Relaxed structures from a DFT study of an adlayer of atomic Br on Hf/N-terminated HfN(100)

They can include metastable forms and reference structures, such as a clean host or a free molecule. Learned potentials proposed many of the starting structures, and made any amorphous part.

A slab (Br8Hf40N40), relaxed in rev-vdW-DF2 with the first 40 atoms held:
88
Lattice="10.1277 0 0 0 10.1277 0 0 0 22.5" pbc="T T F"
N 0.01 0 6
Hf 5.074 0 6
N 3.048 1.013 6
Hf 8.112 1.013 6
Hf 1.023 2.026 6
N 6.087 2.026 6
Hf 4.061 3.038 6
N 9.125 3.038 6
N 2.035 4.051 6
Hf 7.099 4.051 6
Hf 0.01 5.064 6
N 5.074 5.064 6
Hf 3.048 6.077 6
N 8.112 6.077 6
N 1.023 7.089 6
Hf 6.087 7.089 6
N 4.061 8.102 6
Hf 9.125 8.102 6
Hf 2.035 9.115 6
N 7.099 9.115 6
Hf 0.01 0 8.265
N 5.074 0 8.265
Hf 3.048 1.013 8.265
N 8.112 1.013 8.265
N 1.023 2.026 8.265
Hf 6.087 2.026 8.265
N 4.061 3.038 8.265
Hf 9.125 3.038 8.265
Hf 2.035 4.051 8.265
N 7.099 4.051 8.265
N 0.01 5.064 8.265
Hf 5.074 5.064 8.265
N 3.048 6.077 8.265
Hf 8.112 6.077 8.265
Hf 1.023 7.089 8.265
N 6.087 7.089 8.265
Hf 4.061 8.102 8.265
N 9.125 8.102 8.265
N 2.035 9.115 8.265
Hf 7.099 9.115 8.265
Hf 5.092 0.006 10.507
Hf 8.103 1.002 10.507
Hf 1.032 2.037 10.508
Hf 4.043 3.033 10.507
Hf 7.099 4.051 10.498
Hf 0.028 5.069 10.507
Hf 3.039 6.066 10.508
Hf 6.096 7.1 10.508
Hf 9.107 8.096 10.507
Hf 2.036 9.115 10.497
N 3.049 1.007 10.603
N 6.086 2.032 10.603
N 8.113 6.07 10.603
N 1.022 7.096 10.603
N 9.128 3.043 10.659
N 2.036 4.051 10.684
N 5.071 5.06 10.658
N 4.064 8.106 10.658
N 7.099 9.115 10.684
N 0.007 10.124 10.658
N 5.086 0.038 12.691
N 8.105 1.045 12.681
N 1.03 1.993 12.682
N 4.049 3.001 12.691
N 7.099 4.051 12.708
N 0.022 5.102 12.691
N 3.042 6.109 12.682
N 6.094 7.058 12.681
N 9.113 8.064 12.691
N 2.036 9.115 12.709
Hf 3.038 1.012 12.911
Hf 6.097 2.026 12.911
Hf 9.143 3.046 12.9
Hf 5.057 5.056 12.901
Hf 8.103 6.076 12.91
Hf 1.034 7.09 12.911
Hf 4.079 8.11 12.9
Hf 10.12 10.12 12.899
Hf 2.036 4.051 13.121
Hf 7.1 9.115 13.121
Br 0.263 3.43 15.26
Br 3.809 4.671 15.261
Br 5.326 8.494 15.26
Br 8.873 9.735 15.26
Br 2.743 0.917 15.414
Br 6.394 2.122 15.413
Br 7.805 5.98 15.413
Br 1.33 7.185 15.414

A slab (Br8Hf40N40), relaxed in rev-vdW-DF2 with the first 40 atoms held:
88
Lattice="10.1277 0 0 0 10.1277 0 0 0 22.5" pbc="T T F"
N 0.01 0 6
Hf 5.074 0 6
N 3.048 1.013 6
Hf 8.112 1.013 6
Hf 1.023 2.026 6
N 6.087 2.026 6
Hf 4.061 3.038 6
N 9.125 3.038 6
N 2.035 4.051 6
Hf 7.099 4.051 6
Hf 0.01 5.064 6
N 5.074 5.064 6
Hf 3.048 6.077 6
N 8.112 6.077 6
N 1.023 7.089 6
Hf 6.087 7.089 6
N 4.061 8.102 6
Hf 9.125 8.102 6
Hf 2.035 9.115 6
N 7.099 9.115 6
Hf 0.01 0 8.265
N 5.074 0 8.265
Hf 3.048 1.013 8.265
N 8.112 1.013 8.265
N 1.023 2.026 8.265
Hf 6.087 2.026 8.265
N 4.061 3.038 8.265
Hf 9.125 3.038 8.265
Hf 2.035 4.051 8.265
N 7.099 4.051 8.265
N 0.01 5.064 8.265
Hf 5.074 5.064 8.265
N 3.048 6.077 8.265
Hf 8.112 6.077 8.265
Hf 1.023 7.089 8.265
N 6.087 7.089 8.265
Hf 4.061 8.102 8.265
N 9.125 8.102 8.265
N 2.035 9.115 8.265
Hf 7.099 9.115 8.265
Hf 8.121 1.023 10.508
Hf 1.005 2.02 10.507
Hf 4.061 3.039 10.498
Hf 7.117 4.056 10.507
Hf 0.001 5.053 10.508
Hf 3.057 6.087 10.508
Hf 6.069 7.084 10.507
Hf 9.125 8.102 10.497
Hf 2.053 9.121 10.507
Hf 5.065 10.117 10.508
N 3.047 1.019 10.603
N 5.075 5.058 10.603
N 8.111 6.083 10.603
N 0.011 10.122 10.602
N 6.089 2.03 10.658
N 9.125 3.038 10.684
N 2.033 4.047 10.658
N 1.025 7.093 10.658
N 4.061 8.102 10.685
N 7.097 9.111 10.658
N 5.067 0.032 12.681
N 8.119 0.981 12.682
N 1.011 1.988 12.691
N 4.061 3.038 12.709
N 7.111 4.089 12.691
N 0.003 5.096 12.681
N 3.055 6.045 12.681
N 6.074 7.051 12.691
N 9.125 8.102 12.709
N 2.048 9.153 12.691
Hf 0 0 12.911
Hf 3.059 1.013 12.911
Hf 6.104 2.033 12.901
Hf 2.018 4.043 12.9
Hf 5.063 5.064 12.911
Hf 8.123 6.077 12.911
Hf 1.04 7.097 12.901
Hf 7.081 9.107 12.9
Hf 9.125 3.039 13.119
Hf 4.061 8.102 13.118
Br 7.35 2.418 15.261
Br 0.771 3.659 15.26
Br 2.286 7.482 15.26
Br 5.835 8.722 15.26
Br 3.357 1.108 15.414
Br 4.764 4.968 15.413
Br 8.418 6.169 15.414
Br 9.831 10.035 15.414

A slab (Br8Hf40N40), relaxed in rev-vdW-DF2 with the first 40 atoms held:
88
Lattice="10.1277 0 0 0 10.1277 0 0 0 22.5" pbc="T T F"
N 0.01 0 6
Hf 5.074 0 6
N 3.048 1.013 6
Hf 8.112 1.013 6
Hf 1.023 2.026 6
N 6.087 2.026 6
Hf 4.061 3.038 6
N 9.125 3.038 6
N 2.035 4.051 6
Hf 7.099 4.051 6
Hf 0.01 5.064 6
N 5.074 5.064 6
Hf 3.048 6.077 6
N 8.112 6.077 6
N 1.023 7.089 6
Hf 6.087 7.089 6
N 4.061 8.102 6
Hf 9.125 8.102 6
Hf 2.035 9.115 6
N 7.099 9.115 6
Hf 0.01 0 8.265
N 5.074 0 8.265
Hf 3.048 1.013 8.265
N 8.112 1.013 8.265
N 1.023 2.026 8.265
Hf 6.087 2.026 8.265
N 4.061 3.038 8.265
Hf 9.125 3.038 8.265
Hf 2.035 4.051 8.265
N 7.099 4.051 8.265
N 0.01 5.064 8.265
Hf 5.074 5.064 8.265
N 3.048 6.077 8.265
Hf 8.112 6.077 8.265
Hf 1.023 7.089 8.265
N 6.087 7.089 8.265
Hf 4.061 8.102 8.265
N 9.125 8.102 8.265
N 2.035 9.115 8.265
Hf 7.099 9.115 8.265
Hf 8.112 1.013 10.497
Hf 1.04 2.031 10.506
Hf 4.053 3.028 10.508
Hf 7.109 4.062 10.507
Hf 10.12 5.059 10.507
Hf 3.049 6.076 10.498
Hf 6.104 7.095 10.507
Hf 9.116 8.092 10.508
Hf 2.044 9.125 10.508
Hf 5.056 10.122 10.507
N 9.126 3.032 10.602
N 2.035 4.057 10.603
N 4.062 8.096 10.602
N 7.098 9.121 10.602
N 0.013 0.005 10.658
N 3.048 1.013 10.684
N 6.084 2.022 10.658
N 5.077 5.068 10.658
N 8.112 6.077 10.685
N 1.02 7.085 10.658
N 8.112 1.012 12.709
N 1.035 2.064 12.691
N 4.054 3.07 12.681
N 7.107 4.019 12.682
N 10.125 5.026 12.691
N 3.049 6.077 12.709
N 6.098 7.127 12.691
N 9.118 8.135 12.682
N 2.042 9.083 12.681
N 5.063 10.09 12.691
Hf 0.029 0.008 12.9
Hf 6.069 2.017 12.901
Hf 9.114 3.037 12.911
Hf 2.045 4.051 12.909
Hf 5.091 5.072 12.901
Hf 1.005 7.082 12.901
Hf 4.051 8.102 12.911
Hf 7.111 9.116 12.911
Hf 3.048 1.014 13.119
Hf 8.112 6.075 13.119
Br 1.271 0.393 15.261
Br 4.821 1.633 15.261
Br 6.338 5.454 15.26
Br 9.887 6.696 15.261
Br 8.816 2.944 15.414
Br 2.345 4.146 15.412
Br 3.753 8.009 15.414
Br 7.408 9.209 15.414

A slab (Br8Hf40N40), relaxed in rev-vdW-DF2 with the first 40 atoms held:
88
Lattice="10.1277 0 0 0 10.1277 0 0 0 22.5" pbc="T T F"
N 0.01 0 6
Hf 5.074 0 6
N 3.048 1.013 6
Hf 8.112 1.013 6
Hf 1.023 2.026 6
N 6.087 2.026 6
Hf 4.061 3.038 6
N 9.125 3.038 6
N 2.035 4.051 6
Hf 7.099 4.051 6
Hf 0.01 5.064 6
N 5.074 5.064 6
Hf 3.048 6.077 6
N 8.112 6.077 6
N 1.023 7.089 6
Hf 6.087 7.089 6
N 4.061 8.102 6
Hf 9.125 8.102 6
Hf 2.035 9.115 6
N 7.099 9.115 6
Hf 0.01 0 8.265
N 5.074 0 8.265
Hf 3.048 1.013 8.265
N 8.112 1.013 8.265
N 1.023 2.026 8.265
Hf 6.087 2.026 8.265
N 4.061 3.038 8.265
Hf 9.125 3.038 8.265
Hf 2.035 4.051 8.265
N 7.099 4.051 8.265
N 0.01 5.064 8.265
Hf 5.074 5.064 8.265
N 3.048 6.077 8.265
Hf 8.112 6.077 8.265
Hf 1.023 7.089 8.265
N 6.087 7.089 8.265
Hf 4.061 8.102 8.265
N 9.125 8.102 8.265
N 2.035 9.115 8.265
Hf 7.099 9.115 8.265
Hf 8.107 1.031 10.507
Hf 1.012 2.034 10.508
Hf 4.061 3.038 10.498
Hf 7.11 4.042 10.507
Hf 0.016 5.046 10.507
Hf 3.043 6.094 10.507
Hf 6.076 7.098 10.508
Hf 9.125 8.102 10.498
Hf 2.046 9.106 10.507
Hf 5.08 10.11 10.507
N 6.08 2.025 10.603
N 2.042 4.052 10.603
N 1.017 7.089 10.603
N 7.106 9.116 10.603
N 0.006 0.003 10.658
N 3.053 1.01 10.658
N 9.125 3.038 10.684
N 5.07 5.067 10.658
N 8.116 6.074 10.658
N 4.061 8.102 10.684
N 8.074 1.025 12.691
N 1.054 2.033 12.682
N 4.061 3.038 12.709
N 7.068 4.044 12.682
N 0.048 5.052 12.691
N 3.01 6.089 12.691
N 6.118 7.097 12.681
N 9.125 8.102 12.708
N 2.004 9.108 12.681
N 5.112 10.116 12.691
Hf 0.002 0.018 12.901
Hf 3.056 0.995 12.9
Hf 6.086 2.036 12.911
Hf 2.036 4.041 12.911
Hf 5.066 5.082 12.9
Hf 8.12 6.059 12.901
Hf 1.022 7.1 12.91
Hf 7.1 9.104 12.91
Hf 9.125 3.038 13.12
Hf 4.061 8.102 13.12
Br 9.745 1.264 15.261
Br 8.504 4.814 15.261
Br 4.681 6.329 15.26
Br 3.441 9.877 15.261
Br 5.994 2.333 15.414
Br 2.127 3.747 15.414
Br 0.926 7.401 15.413
Br 7.195 8.806 15.413

A slab (Br9Hf40N40), relaxed in rev-vdW-DF2 with the first 40 atoms held:
89
Lattice="10.1277 0 0 0 10.1277 0 0 0 22.5" pbc="T T F"
N 0.01 0 6
Hf 5.074 0 6
N 3.048 1.013 6
Hf 8.112 1.013 6
Hf 1.023 2.026 6
N 6.087 2.026 6
Hf 4.061 3.038 6
N 9.125 3.038 6
N 2.035 4.051 6
Hf 7.099 4.051 6
Hf 0.01 5.064 6
N 5.074 5.064 6
Hf 3.048 6.077 6
N 8.112 6.077 6
N 1.023 7.089 6
Hf 6.087 7.089 6
N 4.061 8.102 6
Hf 9.125 8.102 6
Hf 2.035 9.115 6
N 7.099 9.115 6
Hf 0.01 0 8.265
N 5.074 0 8.265
Hf 3.048 1.013 8.265
N 8.112 1.013 8.265
N 1.023 2.026 8.265
Hf 6.087 2.026 8.265
N 4.061 3.038 8.265
Hf 9.125 3.038 8.265
Hf 2.035 4.051 8.265
N 7.099 4.051 8.265
N 0.01 5.064 8.265
Hf 5.074 5.064 8.265
N 3.048 6.077 8.265
Hf 8.112 6.077 8.265
Hf 1.023 7.089 8.265
N 6.087 7.089 8.265
Hf 4.061 8.102 8.265
N 9.125 8.102 8.265
N 2.035 9.115 8.265
Hf 7.099 9.115 8.265
Hf 5.067 0.005 10.501
Hf 8.112 1.012 10.502
Hf 1.023 2.026 10.502
Hf 4.068 3.033 10.501
Hf 7.117 4.056 10.514
Hf 0.006 5.082 10.526
Hf 3.034 6.082 10.509
Hf 6.1 7.085 10.509
Hf 9.129 8.084 10.525
Hf 2.018 9.11 10.515
N 0.003 0 10.611
N 3.045 1.013 10.604
N 6.089 2.025 10.604
N 9.132 3.038 10.611
N 2.039 4.049 10.618
N 7.096 9.117 10.619
N 5.079 5.062 10.658
N 8.113 6.075 10.669
N 1.022 7.091 10.669
N 4.056 8.104 10.66
N 5.054 0.007 12.698
N 8.105 1.013 12.714
N 1.029 2.025 12.714
N 4.08 3.032 12.699
N 7.133 4.033 12.688
N 0.036 5.059 12.704
N 3.061 6.061 12.668
N 6.074 7.104 12.667
N 9.099 8.107 12.704
N 2.001 9.133 12.688
Hf 9.142 3.047 12.944
Hf 2.056 4.056 12.93
Hf 5.074 5.062 12.939
Hf 4.061 8.104 12.944
Hf 7.079 9.11 12.929
Hf 10.12 10.12 12.943
Hf 3.041 1.009 12.953
Hf 6.093 2.029 12.953
Hf 8.094 6.075 13.146
Hf 1.038 7.091 13.147
Br 6.261 5.518 15.263
Br 9.626 6.582 15.318
Br 2.863 7.645 15.263
Br 3.021 0.899 15.431
Br 6.109 2.137 15.431
Br 9.327 3.22 15.424
Br 2.614 4.316 15.381
Br 6.503 8.847 15.378
Br 9.926 9.944 15.424

A slab (Br9Hf40N40), relaxed in rev-vdW-DF2 with the first 40 atoms held:
89
Lattice="10.1277 0 0 0 10.1277 0 0 0 22.5" pbc="T T F"
N 0.01 0 6
Hf 5.074 0 6
N 3.048 1.013 6
Hf 8.112 1.013 6
Hf 1.023 2.026 6
N 6.087 2.026 6
Hf 4.061 3.038 6
N 9.125 3.038 6
N 2.035 4.051 6
Hf 7.099 4.051 6
Hf 0.01 5.064 6
N 5.074 5.064 6
Hf 3.048 6.077 6
N 8.112 6.077 6
N 1.023 7.089 6
Hf 6.087 7.089 6
N 4.061 8.102 6
Hf 9.125 8.102 6
Hf 2.035 9.115 6
N 7.099 9.115 6
Hf 0.01 0 8.265
N 5.074 0 8.265
Hf 3.048 1.013 8.265
N 8.112 1.013 8.265
N 1.023 2.026 8.265
Hf 6.087 2.026 8.265
N 4.061 3.038 8.265
Hf 9.125 3.038 8.265
Hf 2.035 4.051 8.265
N 7.099 4.051 8.265
N 0.01 5.064 8.265
Hf 5.074 5.064 8.265
N 3.048 6.077 8.265
Hf 8.112 6.077 8.265
Hf 1.023 7.089 8.265
N 6.087 7.089 8.265
Hf 4.061 8.102 8.265
N 9.125 8.102 8.265
N 2.035 9.115 8.265
Hf 7.099 9.115 8.265
Hf 5.072 0.003 10.498
Hf 8.112 1.013 10.501
Hf 1.025 2.022 10.498
Hf 4.079 3.042 10.506
Hf 7.103 4.065 10.525
Hf 0.001 5.084 10.521
Hf 3.049 6.076 10.509
Hf 6.096 7.069 10.521
Hf 9.121 8.088 10.525
Hf 2.017 9.112 10.506
N 0.004 0.001 10.605
N 3.048 1.013 10.599
N 6.093 2.025 10.605
N 9.13 3.039 10.619
N 2.04 4.048 10.641
N 4.056 8.105 10.641
N 7.094 9.114 10.619
N 5.076 5.061 10.669
N 8.112 6.077 10.674
N 1.021 7.092 10.669
N 5.06 0.002 12.703
N 8.112 1.013 12.715
N 1.037 2.023 12.703
N 4.093 3.014 12.679
N 7.128 4.04 12.702
N 0.038 5.059 12.693
N 3.048 6.076 12.653
N 6.058 7.095 12.693
N 9.096 8.113 12.702
N 2.004 9.14 12.679
Hf 3.048 1.013 12.944
Hf 6.099 2.031 12.94
Hf 9.145 3.042 12.938
Hf 2.038 4.051 12.907
Hf 4.058 8.102 12.907
Hf 7.08 9.111 12.938
Hf 10.125 10.122 12.94
Hf 5.043 5.049 13.1
Hf 8.112 6.076 13.142
Hf 1.054 7.104 13.1
Br 3.116 4.424 15.263
Br 6.466 5.569 15.301
Br 9.758 6.585 15.301
Br 2.98 7.728 15.263
Br 3.049 1.012 15.426
Br 6.215 2.204 15.421
Br 9.588 3.243 15.406
Br 6.636 8.911 15.407
Br 10.008 9.951 15.421

A slab (Br9Hf40N40), relaxed in rev-vdW-DF2 with the first 40 atoms held:
89
Lattice="10.1277 0 0 0 10.1277 0 0 0 22.5" pbc="T T F"
N 0.01 0 6
Hf 5.074 0 6
N 3.048 1.013 6
Hf 8.112 1.013 6
Hf 1.023 2.026 6
N 6.087 2.026 6
Hf 4.061 3.038 6
N 9.125 3.038 6
N 2.035 4.051 6
Hf 7.099 4.051 6
Hf 0.01 5.064 6
N 5.074 5.064 6
Hf 3.048 6.077 6
N 8.112 6.077 6
N 1.023 7.089 6
Hf 6.087 7.089 6
N 4.061 8.102 6
Hf 9.125 8.102 6
Hf 2.035 9.115 6
N 7.099 9.115 6
Hf 0.01 0 8.265
N 5.074 0 8.265
Hf 3.048 1.013 8.265
N 8.112 1.013 8.265
N 1.023 2.026 8.265
Hf 6.087 2.026 8.265
N 4.061 3.038 8.265
Hf 9.125 3.038 8.265
Hf 2.035 4.051 8.265
N 7.099 4.051 8.265
N 0.01 5.064 8.265
Hf 5.074 5.064 8.265
N 3.048 6.077 8.265
Hf 8.112 6.077 8.265
Hf 1.023 7.089 8.265
N 6.087 7.089 8.265
Hf 4.061 8.102 8.265
N 9.125 8.102 8.265
N 2.035 9.115 8.265
Hf 7.099 9.115 8.265
Hf 5.074 -0.001 10.502
Hf 8.112 1.013 10.502
Hf 1.03 2.02 10.5
Hf 4.079 3.043 10.514
Hf 7.096 4.069 10.526
Hf 10.124 5.069 10.509
Hf 3.062 6.072 10.509
Hf 6.09 7.072 10.526
Hf 9.107 8.097 10.515
Hf 2.029 9.121 10.5
N 0.007 0 10.604
N 3.051 1.012 10.604
N 6.094 2.025 10.611
N 9.129 3.036 10.619
N 4.058 8.104 10.619
N 7.092 9.115 10.611
N 2.041 4.049 10.659
N 5.074 5.063 10.668
N 8.112 6.078 10.668
N 1.017 7.091 10.659
N 5.067 0 12.715
N 8.119 1.012 12.715
N 1.042 2.02 12.697
N 4.095 3.02 12.688
N 7.126 4.046 12.704
N 0.023 5.048 12.667
N 3.036 6.092 12.667
N 6.06 7.094 12.704
N 9.091 8.121 12.688
N 2.017 9.121 12.697
Hf 6.104 2.034 12.944
Hf 9.146 3.044 12.93
Hf 2.036 4.049 12.941
Hf 1.023 7.092 12.941
Hf 4.04 8.096 12.93
Hf 7.082 9.107 12.944
Hf 3.056 1.016 12.953
Hf 0.003 10.124 12.953
Hf 5.058 5.061 13.146
Hf 8.129 6.079 13.146
Br 3.229 4.506 15.261
Br 6.593 5.57 15.319
Br 9.957 6.634 15.261
Br 3.074 1.126 15.43
Br 6.294 2.208 15.425
Br 9.712 3.305 15.38
Br 3.473 7.835 15.38
Br 6.892 8.932 15.425
Br 10.112 10.014 15.43

A slab (Br9Hf40N40), relaxed in rev-vdW-DF2 with the first 40 atoms held:
89
Lattice="10.1277 0 0 0 10.1277 0 0 0 22.5" pbc="T T F"
N 0.01 0 6
Hf 5.074 0 6
N 3.048 1.013 6
Hf 8.112 1.013 6
Hf 1.023 2.026 6
N 6.087 2.026 6
Hf 4.061 3.038 6
N 9.125 3.038 6
N 2.035 4.051 6
Hf 7.099 4.051 6
Hf 0.01 5.064 6
N 5.074 5.064 6
Hf 3.048 6.077 6
N 8.112 6.077 6
N 1.023 7.089 6
Hf 6.087 7.089 6
N 4.061 8.102 6
Hf 9.125 8.102 6
Hf 2.035 9.115 6
N 7.099 9.115 6
Hf 0.01 0 8.265
N 5.074 0 8.265
Hf 3.048 1.013 8.265
N 8.112 1.013 8.265
N 1.023 2.026 8.265
Hf 6.087 2.026 8.265
N 4.061 3.038 8.265
Hf 9.125 3.038 8.265
Hf 2.035 4.051 8.265
N 7.099 4.051 8.265
N 0.01 5.064 8.265
Hf 5.074 5.064 8.265
N 3.048 6.077 8.265
Hf 8.112 6.077 8.265
Hf 1.023 7.089 8.265
N 6.087 7.089 8.265
Hf 4.061 8.102 8.265
N 9.125 8.102 8.265
N 2.035 9.115 8.265
Hf 7.099 9.115 8.265
Hf 5.074 0 10.509
Hf 8.121 0.993 10.521
Hf 1.019 2.011 10.525
Hf 4.043 3.035 10.506
Hf 7.098 4.054 10.497
Hf 0.01 5.064 10.501
Hf 3.05 6.073 10.497
Hf 6.105 7.093 10.506
Hf 9.129 8.117 10.525
Hf 2.027 9.135 10.521
N 6.082 2.028 10.641
N 9.12 3.037 10.619
N 2.029 4.052 10.605
N 5.074 5.064 10.599
N 8.119 6.076 10.605
N 1.028 7.091 10.619
N 4.066 8.099 10.641
N 0.01 0 10.674
N 3.047 1.016 10.669
N 7.101 9.112 10.669
N 5.074 0 12.653
N 8.084 1.018 12.694
N 0.994 2.036 12.703
N 4.029 3.063 12.679
N 7.085 4.053 12.703
N 0.01 5.064 12.716
N 3.062 6.074 12.703
N 6.119 7.065 12.679
N 9.154 8.092 12.703
N 2.064 9.11 12.694
Hf 6.084 2.025 12.907
Hf 9.105 3.034 12.938
Hf 2.023 4.046 12.94
Hf 5.074 5.064 12.944
Hf 8.125 6.082 12.94
Hf 1.043 7.094 12.938
Hf 4.064 8.102 12.907
Hf 0.01 0 13.143
Hf 3.079 1.028 13.101
Hf 7.069 9.1 13.101
Br 1.656 0.508 15.302
Br 5.006 1.652 15.263
Br 5.142 8.476 15.263
Br 8.492 9.62 15.302
Br 8.663 2.835 15.407
Br 1.907 3.873 15.421
Br 5.074 5.064 15.426
Br 8.241 6.254 15.421
Br 1.485 7.293 15.407

A slab (Br10Hf40N40), relaxed in rev-vdW-DF2 with the first 40 atoms held:
90
Lattice="10.1277 0 0 0 10.1277 0 0 0 22.5" pbc="T T F"
N 0.01 0 6
Hf 5.074 0 6
N 3.048 1.013 6
Hf 8.112 1.013 6
Hf 1.023 2.026 6
N 6.087 2.026 6
Hf 4.061 3.038 6
N 9.125 3.038 6
N 2.035 4.051 6
Hf 7.099 4.051 6
Hf 0.01 5.064 6
N 5.074 5.064 6
Hf 3.048 6.077 6
N 8.112 6.077 6
N 1.023 7.089 6
Hf 6.087 7.089 6
N 4.061 8.102 6
Hf 9.125 8.102 6
Hf 2.035 9.115 6
N 7.099 9.115 6
Hf 0.01 0 8.265
N 5.074 0 8.265
Hf 3.048 1.013 8.265
N 8.112 1.013 8.265
N 1.023 2.026 8.265
Hf 6.087 2.026 8.265
N 4.061 3.038 8.265
Hf 9.125 3.038 8.265
Hf 2.035 4.051 8.265
N 7.099 4.051 8.265
N 0.01 5.064 8.265
Hf 5.074 5.064 8.265
N 3.048 6.077 8.265
Hf 8.112 6.077 8.265
Hf 1.023 7.089 8.265
N 6.087 7.089 8.265
Hf 4.061 8.102 8.265
N 9.125 8.102 8.265
N 2.035 9.115 8.265
Hf 7.099 9.115 8.265
Hf 5.074 0 10.533
Hf 8.112 1.013 10.532
Hf 1.023 2.025 10.532
Hf 4.061 3.038 10.532
Hf 7.099 4.051 10.533
Hf 0.01 5.064 10.532
Hf 3.048 6.077 10.533
Hf 6.087 7.089 10.533
Hf 9.125 8.102 10.533
Hf 2.035 9.115 10.533
N 0.01 0 10.64
N 3.048 1.013 10.64
N 6.087 2.026 10.64
N 9.125 3.038 10.641
N 2.035 4.051 10.641
N 5.074 5.064 10.64
N 8.112 6.077 10.64
N 1.023 7.089 10.64
N 4.061 8.102 10.64
N 7.099 9.115 10.64
N 5.074 0 12.665
N 8.113 1.012 12.665
N 1.023 2.025 12.665
N 4.061 3.038 12.665
N 7.099 4.051 12.665
N 0.01 5.064 12.665
N 3.048 6.077 12.665
N 6.087 7.089 12.665
N 9.125 8.102 12.665
N 2.035 9.115 12.665
Hf 0.011 0 13.06
Hf 3.048 1.013 13.06
Hf 6.087 2.025 13.059
Hf 9.124 3.038 13.06
Hf 2.034 4.051 13.058
Hf 5.073 5.063 13.061
Hf 8.112 6.076 13.06
Hf 1.023 7.09 13.061
Hf 4.062 8.103 13.059
Hf 7.1 9.115 13.06
Br 1.53 0.507 15.247
Br 4.567 1.519 15.246
Br 7.605 2.531 15.246
Br 0.515 3.544 15.246
Br 3.553 4.556 15.248
Br 6.592 5.569 15.247
Br 9.632 6.583 15.247
Br 2.543 7.596 15.246
Br 5.582 8.609 15.247
Br 8.62 9.622 15.247

A slab (Br10Hf40N40), relaxed in rev-vdW-DF2 with the first 40 atoms held:
90
Lattice="10.1277 0 0 0 10.1277 0 0 0 22.5" pbc="T T F"
N 0.01 0 6
Hf 5.074 0 6
N 3.048 1.013 6
Hf 8.112 1.013 6
Hf 1.023 2.026 6
N 6.087 2.026 6
Hf 4.061 3.038 6
N 9.125 3.038 6
N 2.035 4.051 6
Hf 7.099 4.051 6
Hf 0.01 5.064 6
N 5.074 5.064 6
Hf 3.048 6.077 6
N 8.112 6.077 6
N 1.023 7.089 6
Hf 6.087 7.089 6
N 4.061 8.102 6
Hf 9.125 8.102 6
Hf 2.035 9.115 6
N 7.099 9.115 6
Hf 0.01 0 8.265
N 5.074 0 8.265
Hf 3.048 1.013 8.265
N 8.112 1.013 8.265
N 1.023 2.026 8.265
Hf 6.087 2.026 8.265
N 4.061 3.038 8.265
Hf 9.125 3.038 8.265
Hf 2.035 4.051 8.265
N 7.099 4.051 8.265
N 0.01 5.064 8.265
Hf 5.074 5.064 8.265
N 3.048 6.077 8.265
Hf 8.112 6.077 8.265
Hf 1.023 7.089 8.265
N 6.087 7.089 8.265
Hf 4.061 8.102 8.265
N 9.125 8.102 8.265
N 2.035 9.115 8.265
Hf 7.099 9.115 8.265
Hf 5.074 0 10.494
Hf 8.129 1.015 10.509
Hf 1.022 2.031 10.525
Hf 4.064 3.062 10.52
Hf 7.117 4.056 10.536
Hf 0.01 5.064 10.544
Hf 3.03 6.072 10.536
Hf 6.084 7.066 10.519
Hf 9.126 8.096 10.525
Hf 2.019 9.113 10.509
N 0.01 0 10.636
N 3.053 1.018 10.596
N 6.089 2.027 10.599
N 2.038 4.051 10.649
N 8.109 6.077 10.649
N 4.059 8.101 10.599
N 7.095 9.109 10.596
N 9.134 3.033 10.661
N 5.074 5.064 10.663
N 1.014 7.094 10.661
N 5.074 0 12.704
N 8.077 0.991 12.651
N 1.042 2.001 12.687
N 4.085 3.03 12.684
N 7.153 4.015 12.716
N 0.01 5.064 12.669
N 2.995 6.113 12.716
N 6.063 7.098 12.684
N 9.106 8.127 12.687
N 2.071 9.136 12.651
Hf 3.066 1.021 12.917
Hf 6.111 2.029 12.918
Hf 4.037 8.099 12.918
Hf 7.082 9.107 12.916
Hf 0.01 0 13.101
Hf 9.2 2.996 13.1
Hf 2.059 4.075 13.105
Hf 5.074 5.064 13.139
Hf 8.088 6.053 13.105
Hf 0.947 7.132 13.1
Br 9.273 1.265 15.256
Br 0.657 3.731 15.273
Br 3.576 4.597 15.288
Br 6.572 5.531 15.288
Br 9.491 6.397 15.274
Br 0.875 8.864 15.255
Br 2.998 1.205 15.403
Br 6.153 2.199 15.41
Br 3.995 7.929 15.41
Br 7.149 8.923 15.403
